Relaxed structures from a DFT study of these cases:
- bis(ethylcyclopentadienyl)ruthenium adsorbed on a full inhibitor layer of HCOOH (bound by HCOOH → CHO2* + ½ H2; 7.6 per nm²) on bare Ru(0001)
- the reaction Ru(EtCp)2 → C14H17Ru* + H* (by C-H scission; Ru(EtCp)2 = bis(ethylcyclopentadienyl)ruthenium) at a full inhibitor layer of HCOOH (bound by HCOOH → CHO2* + ½ H2; 7.6 per nm²) on bare Ru(0001)
- the reaction [CHO2]* + Ru(EtCp)2 → EtCp* + [CHO2]Ru(EtCp)* (Ru(EtCp)2 = bis(ethylcyclopentadienyl)ruthenium) at a full inhibitor layer of HCOOH (bound by HCOOH → CHO2* + ½ H2; 7.6 per nm²) on bare Ru(0001)
- bis(ethylcyclopentadienyl)ruthenium adsorbed on a full inhibitor layer of HCOOH (bound by HCOOH → CHO2* + ½ H2; 7.6 per nm²), less one molecule per cell, on bare Ru(0001)
- the reaction Ru(EtCp)2 → C14H17Ru* + H* (by C-H scission; Ru(EtCp)2 = bis(ethylcyclopentadienyl)ruthenium) at a full inhibitor layer of HCOOH (bound by HCOOH → CHO2* + ½ H2; 7.6 per nm²), less one molecule per cell, on bare Ru(0001)

They can include metastable forms and reference structures, such as a clean host or a free molecule. Learned potentials proposed many of the starting structures, and made any amorphous part.

A slab (C26H30O24Ru101), relaxed in r2SCAN+rVV10 with the first 50 atoms held:
181
Lattice="13.485 0 0 -6.7425 11.6784 0 0 0 30" pbc="T T F"
Ru 0 1.557 6
Ru 2.697 1.557 6
Ru 5.394 1.557 6
Ru 8.091 1.557 6
Ru 10.788 1.557 6
Ru -1.349 3.893 6
Ru 1.348 3.893 6
Ru 4.045 3.893 6
Ru 6.742 3.893 6
Ru 9.439 3.893 6
Ru -2.697 6.229 6
Ru 0 6.229 6
Ru 2.697 6.229 6
Ru 5.394 6.229 6
Ru 8.091 6.229 6
Ru -4.046 8.564 6
Ru -1.349 8.564 6
Ru 1.348 8.564 6
Ru 4.045 8.564 6
Ru 6.742 8.564 6
Ru -5.394 10.9 6
Ru -2.697 10.9 6
Ru 0 10.9 6
Ru 2.697 10.9 6
Ru 5.394 10.9 6
Ru 1.348 0.779 8.126
Ru 4.045 0.779 8.126
Ru 6.742 0.779 8.126
Ru 9.439 0.779 8.126
Ru 12.136 0.779 8.126
Ru 0 3.114 8.126
Ru 2.697 3.114 8.126
Ru 5.394 3.114 8.126
Ru 8.091 3.114 8.126
Ru 10.788 3.114 8.126
Ru -1.349 5.45 8.126
Ru 1.348 5.45 8.126
Ru 4.045 5.45 8.126
Ru 6.742 5.45 8.126
Ru 9.439 5.45 8.126
Ru -2.697 7.786 8.126
Ru 0 7.786 8.126
Ru 2.697 7.786 8.126
Ru 5.394 7.786 8.126
Ru 8.091 7.786 8.126
Ru -4.046 10.121 8.126
Ru -1.349 10.121 8.126
Ru 1.348 10.121 8.126
Ru 4.045 10.121 8.126
Ru 6.742 10.121 8.126
Ru 5.398 6.224 10.246
Ru 1.348 8.567 10.239
Ru 4.043 8.568 10.249
Ru 2.693 10.91 10.249
Ru 0.008 1.561 10.256
Ru 2.7 1.557 10.255
Ru 5.39 1.554 10.256
Ru 8.092 1.56 10.255
Ru 10.793 1.564 10.253
Ru -1.345 3.892 10.253
Ru 1.348 3.898 10.263
Ru 4.047 3.888 10.25
Ru 6.741 3.889 10.255
Ru 9.44 3.892 10.256
Ru -2.693 6.224 10.252
Ru 0.004 6.23 10.255
Ru 2.702 6.224 10.252
Ru 8.091 6.227 10.254
Ru -4.052 8.562 10.251
Ru -1.346 8.564 10.253
Ru 6.735 8.562 10.252
Ru -5.394 10.897 10.256
Ru -2.701 10.898 10.264
Ru -0.002 10.892 10.258
Ru 5.392 10.903 10.255
Ru 2.686 7.793 12.246
Ru 1.349 0.739 12.297
Ru 6.78 0.749 12.297
Ru 4.051 0.761 12.3
Ru 9.478 0.802 12.294
Ru 12.124 0.798 12.289
Ru 0.023 3.118 12.305
Ru 2.682 3.096 12.301
Ru 5.407 3.101 12.296
Ru 8.067 3.114 12.298
Ru 10.79 3.152 12.294
Ru 4.049 5.447 12.285
Ru 9.46 5.436 12.293
Ru -1.307 5.478 12.297
Ru 1.394 5.479 12.295
Ru 6.743 5.465 12.288
Ru -2.723 7.792 12.283
Ru 0.001 7.792 12.29
Ru 5.347 7.801 12.287
Ru 8.054 7.761 12.289
Ru -4.053 10.077 12.295
Ru -1.364 10.131 12.305
Ru 1.352 10.122 12.285
Ru 4.035 10.104 12.286
Ru 6.743 10.131 12.29
O 5.603 3.076 14.338
O -2.878 7.883 14.349
O 1.322 10.229 14.343
O 1.26 0.5 14.362
O 4.142 0.605 14.362
O 7.037 0.554 14.374
O 9.709 0.839 14.364
O 11.952 0.851 14.357
O 2.472 3.009 14.355
O 0.221 3.118 14.366
O 7.856 3.119 14.36
O 10.747 3.379 14.35
O 9.581 5.299 14.362
O 3.931 5.505 14.361
O 6.763 5.639 14.358
O -1.124 5.697 14.36
O 1.693 5.69 14.374
O 7.881 7.582 14.357
O -0.095 7.702 14.352
O 5.12 7.946 14.373
O -4.057 9.793 14.368
O 4.036 9.912 14.365
O -1.491 10.322 14.39
O 6.8 10.278 14.361
C 10.833 0.848 14.921
C 1.343 3.011 14.916
C 6.724 3.092 14.908
C 10.194 4.353 14.914
C 2.822 5.616 14.928
C 7.318 6.613 14.919
C -0.622 6.708 14.912
C -3.505 8.806 14.916
C 4.602 8.945 14.929
C -6.096 11.236 14.92
C 0.856 11.241 14.913
C -2.035 11.323 14.93
H 10.836 0.852 16.019
H 1.352 2.941 16.012
H 6.697 3.084 16.005
H 10.252 4.376 16.008
H 2.829 5.657 16.026
H 7.308 6.619 16.017
H -0.64 6.721 16.01
H -3.561 8.761 16.012
H 4.627 8.963 16.028
H -6.116 11.251 16.018
H 0.92 11.25 16.009
H -2.011 11.36 16.031
H 4.019 1.989 16.151
H 4.909 4.477 16.404
H 7.752 1.499 17.146
C 3.966 2.57 17.059
C 4.436 3.911 17.192
H 5.044 6.683 17.184
H 8.329 4.254 17.279
C 7.412 1.727 18.147
H 10.316 2.934 18.067
H 6.327 6.047 18.21
C 5.365 6.563 18.223
C 3.372 2.195 18.301
C 8.497 4.091 18.349
H 10.602 4.664 18.297
H 2.921 1.24 18.528
C 4.136 4.377 18.51
Ru 5.478 2.639 18.644
C 9.982 3.821 18.609
H 5.512 7.557 18.648
C 7.646 2.962 18.832
H -0.382 11.532 18.786
H 8.2 5.012 18.86
C 6.685 0.858 19.015
C 4.348 5.765 19.028
H 3.384 6.292 19.014
C 3.481 3.304 19.198
H 10.161 3.647 19.672
C 7.062 2.842 20.133
H 4.648 5.719 20.079
C 6.468 1.548 20.246
H 3.121 3.338 20.215
H 7.082 3.603 20.898
H 5.949 1.16 21.109

A slab (C26H30O24Ru101), relaxed in r2SCAN+rVV10 with the first 50 atoms held:
181
Lattice="13.485 0 0 -6.7425 11.6784 0 0 0 30" pbc="T T F"
Ru 0 1.557 6
Ru 2.697 1.557 6
Ru 5.394 1.557 6
Ru 8.091 1.557 6
Ru 10.788 1.557 6
Ru -1.349 3.893 6
Ru 1.348 3.893 6
Ru 4.045 3.893 6
Ru 6.742 3.893 6
Ru 9.439 3.893 6
Ru -2.697 6.229 6
Ru 0 6.229 6
Ru 2.697 6.229 6
Ru 5.394 6.229 6
Ru 8.091 6.229 6
Ru -4.046 8.564 6
Ru -1.349 8.564 6
Ru 1.348 8.564 6
Ru 4.045 8.564 6
Ru 6.742 8.564 6
Ru -5.394 10.9 6
Ru -2.697 10.9 6
Ru 0 10.9 6
Ru 2.697 10.9 6
Ru 5.394 10.9 6
Ru 1.348 0.779 8.126
Ru 4.045 0.779 8.126
Ru 6.742 0.779 8.126
Ru 9.439 0.779 8.126
Ru 12.136 0.779 8.126
Ru 0 3.114 8.126
Ru 2.697 3.114 8.126
Ru 5.394 3.114 8.126
Ru 8.091 3.114 8.126
Ru 10.788 3.114 8.126
Ru -1.349 5.45 8.126
Ru 1.348 5.45 8.126
Ru 4.045 5.45 8.126
Ru 6.742 5.45 8.126
Ru 9.439 5.45 8.126
Ru -2.697 7.786 8.126
Ru 0 7.786 8.126
Ru 2.697 7.786 8.126
Ru 5.394 7.786 8.126
Ru 8.091 7.786 8.126
Ru -4.046 10.121 8.126
Ru -1.349 10.121 8.126
Ru 1.348 10.121 8.126
Ru 4.045 10.121 8.126
Ru 6.742 10.121 8.126
Ru 5.399 6.224 10.246
Ru 1.348 8.567 10.239
Ru 4.043 8.568 10.249
Ru 2.693 10.91 10.25
Ru 0.008 1.561 10.256
Ru 2.7 1.557 10.256
Ru 5.39 1.554 10.256
Ru 8.092 1.561 10.255
Ru 10.794 1.563 10.253
Ru -1.345 3.892 10.253
Ru 1.348 3.897 10.264
Ru 4.047 3.888 10.25
Ru 6.741 3.889 10.255
Ru 9.44 3.892 10.256
Ru -2.693 6.224 10.252
Ru 0.004 6.23 10.255
Ru 2.702 6.224 10.251
Ru 8.092 6.227 10.254
Ru -4.052 8.562 10.252
Ru -1.346 8.564 10.253
Ru 6.736 8.562 10.252
Ru -5.394 10.897 10.257
Ru -2.701 10.898 10.264
Ru -0.001 10.892 10.258
Ru 5.393 10.903 10.255
Ru 2.686 7.793 12.245
Ru 1.35 0.738 12.297
Ru 6.78 0.749 12.296
Ru 4.052 0.76 12.3
Ru 9.479 0.802 12.294
Ru 12.125 0.798 12.289
Ru 0.024 3.118 12.306
Ru 2.683 3.096 12.302
Ru 5.407 3.101 12.295
Ru 8.067 3.115 12.298
Ru 10.791 3.152 12.292
Ru 4.049 5.447 12.285
Ru 9.46 5.436 12.293
Ru -1.306 5.478 12.297
Ru 1.394 5.478 12.294
Ru 6.743 5.465 12.289
Ru -2.723 7.791 12.283
Ru 0.001 7.792 12.29
Ru 5.347 7.801 12.287
Ru 8.054 7.76 12.29
Ru -4.053 10.076 12.296
Ru -1.363 10.13 12.304
Ru 1.352 10.123 12.287
Ru 4.035 10.104 12.285
Ru 6.743 10.131 12.29
O 5.603 3.075 14.337
O 10.751 3.378 14.346
O -2.878 7.879 14.349
O 1.322 10.237 14.347
O 1.262 0.499 14.362
O 4.143 0.599 14.363
O 7.033 0.559 14.372
O 9.709 0.842 14.363
O 11.953 0.851 14.357
O 2.479 3.007 14.357
O 0.227 3.115 14.368
O 7.857 3.12 14.36
O 9.582 5.297 14.362
O 3.928 5.51 14.361
O 6.76 5.638 14.359
O -1.122 5.697 14.36
O 1.689 5.688 14.372
O 7.879 7.581 14.358
O -0.094 7.701 14.353
O 5.119 7.948 14.373
O -4.057 9.789 14.37
O 4.036 9.914 14.365
O -1.489 10.316 14.387
O 6.8 10.278 14.361
C 10.833 0.85 14.921
C 1.35 3.008 14.918
C 6.724 3.091 14.908
C 10.2 4.352 14.912
C 2.818 5.62 14.926
C 7.312 6.613 14.92
C -0.619 6.707 14.912
C -3.506 8.8 14.917
C 4.603 8.948 14.929
C -6.095 11.236 14.92
C -2.037 11.314 14.928
C 0.856 11.251 14.914
H 10.836 0.856 16.019
H 1.36 2.935 16.014
H 6.696 3.08 16.005
H 10.266 4.376 16.005
H 2.822 5.664 16.025
H 7.295 6.622 16.018
H -0.635 6.718 16.01
H -3.563 8.752 16.013
H 4.628 8.967 16.028
H -6.113 11.25 16.018
H -2.02 11.342 16.028
H 0.923 11.269 16.011
H 4.129 1.975 16.17
H 4.876 4.509 16.387
C 4.038 2.565 17.068
H 4.925 6.717 17.141
H 7.844 1.62 17.235
C 4.426 3.933 17.181
H 8.323 4.378 17.17
C 7.497 1.903 18.22
H 10.371 3.285 18.158
H 10.522 5.048 18.202
C 5.197 6.652 18.198
C 3.455 2.176 18.311
C 8.464 4.329 18.255
H 6.19 6.202 18.251
H 3.057 1.201 18.55
C 4.082 4.404 18.487
C 9.953 4.199 18.587
H 5.256 7.666 18.596
Ru 5.526 2.758 18.67
H 8.085 5.269 18.665
C 7.675 3.192 18.817
H 3.203 6.282 18.911
H 6.54 0.031 18.993
C 4.194 5.813 18.979
C 6.815 1.063 19.15
C 3.486 3.305 19.187
H 10.103 4.154 19.668
H 4.451 5.807 20.042
C 7.103 3.133 20.128
H 3.109 3.337 20.199
C 6.572 1.824 20.334
H 7.095 3.943 20.843
H 6.082 1.469 21.227

A slab (C25H29O22Ru101), relaxed in r2SCAN+rVV10 with the first 50 atoms held:
177
Lattice="13.485 0 0 -6.7425 11.6784 0 0 0 30" pbc="T T F"
Ru 0 1.557 6
Ru 2.697 1.557 6
Ru 5.394 1.557 6
Ru 8.091 1.557 6
Ru 10.788 1.557 6
Ru -1.349 3.893 6
Ru 1.348 3.893 6
Ru 4.045 3.893 6
Ru 6.742 3.893 6
Ru 9.439 3.893 6
Ru -2.697 6.229 6
Ru 0 6.229 6
Ru 2.697 6.229 6
Ru 5.394 6.229 6
Ru 8.091 6.229 6
Ru -4.046 8.564 6
Ru -1.349 8.564 6
Ru 1.348 8.564 6
Ru 4.045 8.564 6
Ru 6.742 8.564 6
Ru -5.394 10.9 6
Ru -2.697 10.9 6
Ru 0 10.9 6
Ru 2.697 10.9 6
Ru 5.394 10.9 6
Ru 1.348 0.779 8.126
Ru 4.045 0.779 8.126
Ru 6.742 0.779 8.126
Ru 9.439 0.779 8.126
Ru 12.136 0.779 8.126
Ru 0 3.114 8.126
Ru 2.697 3.114 8.126
Ru 5.394 3.114 8.126
Ru 8.091 3.114 8.126
Ru 10.788 3.114 8.126
Ru -1.349 5.45 8.126
Ru 1.348 5.45 8.126
Ru 4.045 5.45 8.126
Ru 6.742 5.45 8.126
Ru 9.439 5.45 8.126
Ru -2.697 7.786 8.126
Ru 0 7.786 8.126
Ru 2.697 7.786 8.126
Ru 5.394 7.786 8.126
Ru 8.091 7.786 8.126
Ru -4.046 10.121 8.126
Ru -1.349 10.121 8.126
Ru 1.348 10.121 8.126
Ru 4.045 10.121 8.126
Ru 6.742 10.121 8.126
Ru 2.698 1.552 10.25
Ru 5.389 1.559 10.25
Ru 4.046 3.891 10.248
Ru 5.401 6.223 10.248
Ru -1.349 8.56 10.246
Ru 1.351 8.566 10.24
Ru 0.004 1.559 10.262
Ru 8.084 1.559 10.259
Ru 10.789 1.561 10.26
Ru -1.348 3.889 10.26
Ru 1.344 3.895 10.265
Ru 6.741 3.891 10.259
Ru 9.439 3.89 10.262
Ru -2.693 6.225 10.258
Ru 0.002 6.227 10.258
Ru 2.702 6.224 10.254
Ru 8.095 6.229 10.259
Ru -4.05 8.566 10.255
Ru 4.044 8.568 10.252
Ru 6.74 8.563 10.257
Ru -5.394 10.896 10.259
Ru -2.7 10.904 10.251
Ru 0.007 10.896 10.251
Ru 2.692 10.908 10.255
Ru 5.393 10.904 10.261
Ru 2.687 7.791 12.248
Ru -1.35 10.124 12.247
Ru 1.352 0.737 12.301
Ru 6.724 0.732 12.294
Ru 4.05 0.767 12.271
Ru 9.456 0.791 12.3
Ru 12.109 0.794 12.304
Ru 0.021 3.114 12.313
Ru 2.684 3.088 12.293
Ru 5.399 3.101 12.294
Ru 8.058 3.104 12.307
Ru 10.784 3.145 12.304
Ru 4.053 5.446 12.287
Ru 9.463 5.434 12.3
Ru -1.307 5.474 12.303
Ru 1.398 5.474 12.3
Ru 6.754 5.474 12.296
Ru -2.715 7.802 12.292
Ru -0.001 7.79 12.287
Ru 5.353 7.8 12.289
Ru 8.072 7.772 12.298
Ru -4.01 10.112 12.298
Ru 1.334 10.121 12.297
Ru 4.034 10.099 12.29
Ru 6.753 10.128 12.297
O 2.491 2.985 14.348
O 5.57 3.074 14.344
O 6.658 0.415 14.372
O 1.271 0.502 14.367
O 9.636 0.797 14.368
O 11.888 0.814 14.375
O 7.822 3.05 14.377
O 0.239 3.107 14.379
O 10.726 3.357 14.366
O 9.586 5.293 14.372
O 3.956 5.484 14.367
O -1.115 5.688 14.367
O 1.716 5.674 14.385
O 6.812 5.671 14.361
O 7.943 7.616 14.367
O -0.082 7.691 14.36
O 5.144 7.945 14.372
O -2.794 7.967 14.377
O 4.008 9.882 14.371
O -3.778 9.984 14.388
O 1.154 10.214 14.374
O 6.863 10.25 14.374
C 10.76 0.805 14.928
C 1.364 3.003 14.92
C 6.688 3.042 14.918
C 10.169 4.33 14.929
C 2.848 5.591 14.935
C 7.365 6.648 14.922
C -0.603 6.692 14.919
C 4.599 8.926 14.932
C -3.303 8.96 14.944
C -6.036 11.209 14.932
C 0.54 11.152 14.934
H 3.389 0.416 15.571
H 10.756 0.803 16.027
H 1.394 2.932 16.015
H 6.665 3 16.015
H 10.193 4.338 16.026
H 2.859 5.621 16.034
H -0.608 6.698 16.018
H 7.343 6.657 16.02
H -3.324 8.946 16.042
H 4.619 8.939 16.031
H 0.52 11.147 16.032
H -5.993 11.2 16.029
H 3.943 2.949 16.177
C 3.861 0.753 16.481
C 4.14 2.108 16.82
H 0.069 1.457 17.108
H 4.976 4.821 17.207
H -2.501 10.536 17.621
C -2.435 11.612 17.562
C 0.588 1.439 18.057
C 4.769 2.143 18.105
Ru 2.762 1.283 18.305
H 3.634 4.648 18.344
C 4.724 4.665 18.259
H 0.98 3.61 18.454
C 4.864 0.789 18.564
H 6.405 3.381 18.647
H -6.087 10.938 18.577
C 0.893 0.281 18.834
C 1.071 2.58 18.769
C 5.315 3.361 18.784
H 5.1 5.52 18.824
H 5.294 0.471 19.503
H 5.154 3.281 19.863
C 1.556 0.71 20.025
C 1.672 2.139 19.993
H 2.708 3.889 20.584
H 1.913 0.065 20.812
C 2.239 3.022 21.06
H 4.04 1.867 21.384
H 1.415 3.419 21.667
C 3.241 2.324 21.971
H 2.763 1.533 22.552
H 3.686 3.028 22.675

A slab (C25H29O22Ru101), relaxed in r2SCAN+rVV10 with the first 50 atoms held:
177
Lattice="13.485 0 0 -6.7425 11.6784 0 0 0 30" pbc="T T F"
Ru 0 1.557 6
Ru 2.697 1.557 6
Ru 5.394 1.557 6
Ru 8.091 1.557 6
Ru 10.788 1.557 6
Ru -1.349 3.893 6
Ru 1.348 3.893 6
Ru 4.045 3.893 6
Ru 6.742 3.893 6
Ru 9.439 3.893 6
Ru -2.697 6.229 6
Ru 0 6.229 6
Ru 2.697 6.229 6
Ru 5.394 6.229 6
Ru 8.091 6.229 6
Ru -4.046 8.564 6
Ru -1.349 8.564 6
Ru 1.348 8.564 6
Ru 4.045 8.564 6
Ru 6.742 8.564 6
Ru -5.394 10.9 6
Ru -2.697 10.9 6
Ru 0 10.9 6
Ru 2.697 10.9 6
Ru 5.394 10.9 6
Ru 1.348 0.779 8.126
Ru 4.045 0.779 8.126
Ru 6.742 0.779 8.126
Ru 9.439 0.779 8.126
Ru 12.136 0.779 8.126
Ru 0 3.114 8.126
Ru 2.697 3.114 8.126
Ru 5.394 3.114 8.126
Ru 8.091 3.114 8.126
Ru 10.788 3.114 8.126
Ru -1.349 5.45 8.126
Ru 1.348 5.45 8.126
Ru 4.045 5.45 8.126
Ru 6.742 5.45 8.126
Ru 9.439 5.45 8.126
Ru -2.697 7.786 8.126
Ru 0 7.786 8.126
Ru 2.697 7.786 8.126
Ru 5.394 7.786 8.126
Ru 8.091 7.786 8.126
Ru -4.046 10.121 8.126
Ru -1.349 10.121 8.126
Ru 1.348 10.121 8.126
Ru 4.045 10.121 8.126
Ru 6.742 10.121 8.126
Ru 2.698 1.554 10.25
Ru 4.045 3.89 10.247
Ru 5.402 6.223 10.246
Ru -1.349 8.56 10.243
Ru 1.351 8.566 10.238
Ru -2.699 10.904 10.249
Ru 0.006 10.896 10.249
Ru 0.005 1.56 10.262
Ru 5.39 1.558 10.25
Ru 8.084 1.56 10.26
Ru 10.789 1.561 10.259
Ru -1.348 3.889 10.26
Ru 1.345 3.895 10.265
Ru 6.741 3.891 10.26
Ru 9.438 3.889 10.263
Ru -2.694 6.224 10.257
Ru 0.002 6.226 10.256
Ru 2.702 6.224 10.251
Ru 8.095 6.229 10.257
Ru -4.05 8.567 10.252
Ru 4.043 8.568 10.25
Ru 6.739 8.564 10.254
Ru -5.395 10.897 10.258
Ru 2.693 10.909 10.254
Ru 5.394 10.904 10.26
Ru 2.687 7.79 12.246
Ru -1.349 10.123 12.244
Ru 1.352 0.737 12.301
Ru 6.725 0.728 12.295
Ru 4.049 0.767 12.269
Ru 9.456 0.791 12.3
Ru 12.109 0.794 12.302
Ru 0.024 3.116 12.315
Ru 2.686 3.087 12.297
Ru 5.397 3.098 12.295
Ru 8.055 3.104 12.31
Ru 10.784 3.146 12.305
Ru 4.053 5.446 12.281
Ru 9.461 5.433 12.3
Ru -1.307 5.476 12.302
Ru 1.398 5.475 12.3
Ru 6.754 5.475 12.297
Ru -2.717 7.804 12.289
Ru -0.002 7.791 12.283
Ru 5.353 7.8 12.287
Ru 8.071 7.773 12.292
Ru -4.009 10.115 12.297
Ru 1.337 10.119 12.294
Ru 4.035 10.099 12.291
Ru 6.754 10.129 12.297
O 3.955 5.484 14.349
O 6.664 0.391 14.379
O 1.274 0.506 14.372
O 9.635 0.797 14.368
O 11.887 0.816 14.371
O 2.507 2.965 14.361
O 5.554 3.043 14.351
O 7.808 3.04 14.384
O 0.253 3.107 14.379
O 10.727 3.361 14.369
O 9.582 5.293 14.373
O -1.13 5.705 14.367
O 1.716 5.689 14.38
O 6.816 5.676 14.365
O 7.945 7.624 14.354
O -0.107 7.714 14.354
O 5.147 7.941 14.37
O -2.802 7.98 14.374
O 4.013 9.879 14.373
O -3.761 10.01 14.388
O 1.178 10.2 14.371
O 6.861 10.257 14.376
C 10.761 0.807 14.927
C 1.375 2.964 14.924
C 6.673 3.01 14.923
C 10.171 4.335 14.931
C 2.85 5.597 14.927
C -0.662 6.734 14.914
C 7.37 6.658 14.915
C 4.605 8.923 14.932
C -3.287 8.985 14.942
C 0.563 11.136 14.934
C -6.059 11.229 14.933
H 10.76 0.808 16.025
H 1.388 2.868 16.017
H 6.649 2.947 16.019
H 10.201 4.349 16.029
H 2.865 5.602 16.027
H 7.355 6.676 16.011
H -0.736 6.777 16.008
H 4.631 8.935 16.031
H -3.282 8.98 16.041
H 0.562 11.132 16.033
H -6.074 11.242 16.031
H 4.178 3.693 16.196
H 0.392 4.882 16.547
H 1.596 7.3 16.561
H 5.299 6.043 17.111
C 4.096 3.543 17.263
H 2.997 1.602 17.378
H 7.302 4.588 17.374
C 0.605 4.949 17.604
C 1.496 7.402 17.645
H 2.808 9.116 17.749
H 0.603 8.026 17.787
C 3.478 2.421 17.891
H 3.616 7.564 18.027
C 5.505 5.592 18.088
C 6.99 5.232 18.198
H 7.617 6.126 18.183
C 2.704 8.133 18.212
C 4.632 4.394 18.282
C 1.216 6.065 18.263
H -0.188 3.006 18.387
C 0.29 3.955 18.579
Ru 2.447 4.228 18.567
H 5.265 6.341 18.849
H 7.189 4.702 19.131
C 3.627 2.567 19.304
H 2.618 8.281 19.29
C 4.335 3.784 19.545
C 1.295 5.735 19.654
C 0.718 4.443 19.852
H 3.262 1.885 20.057
H 1.706 6.363 20.43
H 4.613 4.177 20.512
H 0.628 3.926 20.795

A slab (C25H29O22Ru101), relaxed in r2SCAN+rVV10 with the first 50 atoms held:
177
Lattice="13.485 0 0 -6.7425 11.6784 0 0 0 30" pbc="T T F"
Ru 0 1.557 6
Ru 2.697 1.557 6
Ru 5.394 1.557 6
Ru 8.091 1.557 6
Ru 10.788 1.557 6
Ru -1.349 3.893 6
Ru 1.348 3.893 6
Ru 4.045 3.893 6
Ru 6.742 3.893 6
Ru 9.439 3.893 6
Ru -2.697 6.229 6
Ru 0 6.229 6
Ru 2.697 6.229 6
Ru 5.394 6.229 6
Ru 8.091 6.229 6
Ru -4.046 8.564 6
Ru -1.349 8.564 6
Ru 1.348 8.564 6
Ru 4.045 8.564 6
Ru 6.742 8.564 6
Ru -5.394 10.9 6
Ru -2.697 10.9 6
Ru 0 10.9 6
Ru 2.697 10.9 6
Ru 5.394 10.9 6
Ru 1.348 0.779 8.126
Ru 4.045 0.779 8.126
Ru 6.742 0.779 8.126
Ru 9.439 0.779 8.126
Ru 12.136 0.779 8.126
Ru 0 3.114 8.126
Ru 2.697 3.114 8.126
Ru 5.394 3.114 8.126
Ru 8.091 3.114 8.126
Ru 10.788 3.114 8.126
Ru -1.349 5.45 8.126
Ru 1.348 5.45 8.126
Ru 4.045 5.45 8.126
Ru 6.742 5.45 8.126
Ru 9.439 5.45 8.126
Ru -2.697 7.786 8.126
Ru 0 7.786 8.126
Ru 2.697 7.786 8.126
Ru 5.394 7.786 8.126
Ru 8.091 7.786 8.126
Ru -4.046 10.121 8.126
Ru -1.349 10.121 8.126
Ru 1.348 10.121 8.126
Ru 4.045 10.121 8.126
Ru 6.742 10.121 8.126
Ru 6.743 3.888 10.246
Ru 5.397 6.22 10.242
Ru -4.049 8.559 10.245
Ru 1.35 8.565 10.238
Ru 4.042 8.567 10.248
Ru 6.737 8.559 10.246
Ru 2.691 10.907 10.249
Ru 0.009 1.559 10.255
Ru 2.702 1.556 10.266
Ru 5.384 1.553 10.268
Ru 8.089 1.556 10.253
Ru 10.793 1.563 10.25
Ru -1.344 3.892 10.251
Ru 1.349 3.897 10.261
Ru 4.045 3.881 10.268
Ru 9.444 3.892 10.251
Ru -2.69 6.226 10.25
Ru 0.006 6.231 10.257
Ru 2.704 6.222 10.252
Ru 8.093 6.226 10.251
Ru -1.343 8.565 10.258
Ru -5.391 10.902 10.253
Ru -2.706 10.912 10.25
Ru -0.001 10.897 10.255
Ru 5.39 10.903 10.25
Ru 2.687 7.789 12.245
Ru 1.343 0.728 12.309
Ru 6.778 0.738 12.303
Ru 9.476 0.799 12.288
Ru 12.122 0.796 12.285
Ru 0.013 3.116 12.297
Ru 5.459 3.125 12.333
Ru 8.086 3.114 12.284
Ru 10.792 3.152 12.292
Ru 9.467 5.439 12.29
Ru -1.303 5.478 12.297
Ru 1.4 5.48 12.301
Ru 4.052 5.454 12.289
Ru 6.747 5.469 12.28
Ru -2.71 7.792 12.279
Ru 0.006 7.791 12.291
Ru 5.35 7.798 12.282
Ru 8.061 7.759 12.282
Ru -4.057 10.064 12.288
Ru -1.37 10.135 12.279
Ru 1.34 10.115 12.287
Ru 4.031 10.101 12.283
Ru 6.739 10.126 12.273
Ru 4.083 0.706 12.381
Ru 2.636 3.107 12.354
H 4.052 2.274 13.157
O 6.782 5.651 14.345
O 6.753 10.263 14.334
C 4.295 0.096 14.436
O 1.203 0.493 14.381
O 7.045 0.545 14.356
O 9.699 0.827 14.354
O 11.939 0.846 14.357
O 0.106 3.138 14.365
O 2.354 3.066 14.44
O 7.974 3.137 14.352
O 5.733 3.255 14.374
O 10.754 3.386 14.351
O 9.607 5.319 14.362
O 3.951 5.495 14.362
O -1.101 5.702 14.363
O 1.717 5.726 14.387
O 7.889 7.591 14.353
O -0.096 7.72 14.361
O -2.803 7.89 14.352
O 5.119 7.944 14.364
O -4.131 9.685 14.354
O 4.008 9.895 14.363
O 1.256 10.193 14.357
H -1.803 10.859 14.399
H -3.457 11.426 14.565
C 10.818 0.837 14.918
C 6.86 3.222 14.921
C 10.203 4.361 14.915
C 2.849 5.621 14.934
C 7.324 6.624 14.913
C -0.614 6.717 14.918
C -3.517 8.753 14.921
C 4.587 8.933 14.923
C -6.199 11.241 14.909
C 0.865 11.25 14.916
C 1.206 3.075 14.957
H 5.419 1.587 15.543
C 4.623 0.876 15.696
H 10.817 0.84 16.016
H 3.743 1.469 15.966
H 6.872 3.259 16.019
H 10.243 4.376 16.012
H 2.865 5.654 16.033
H 7.302 6.632 16.012
H -0.638 6.729 16.016
H -3.573 8.708 16.015
H 4.606 8.944 16.023
H -6.312 11.28 15.995
H 1 11.314 16.001
H 1.168 3.046 16.055
H -1.365 9.624 16.068
C 5.063 0.028 16.862
C -1.305 10.322 16.89
H 1.611 0.991 16.982
H -5.217 9.815 16.985
H -0.557 1.957 17.684
H 12.784 0.198 17.755
C 1.331 0.928 18.037
C -4.862 10.042 17.98
C 5.383 0.562 18.153
C -0.187 1.06 18.188
C -0.749 10.018 18.171
Ru -2.819 10.656 18.437
H 5.219 1.586 18.457
H 1.824 1.77 18.532
H -0.368 9.058 18.485
C -4.878 11.331 18.609
H -4.141 8.046 18.701
C -4.29 9.099 18.888
C -0.782 11.209 18.957
H -0.472 1.113 19.241
C -4.321 11.163 19.919
H -0.439 11.311 19.976
C -3.953 9.794 20.089
H 2.551 0.273 20.646
H -3.501 9.361 20.968
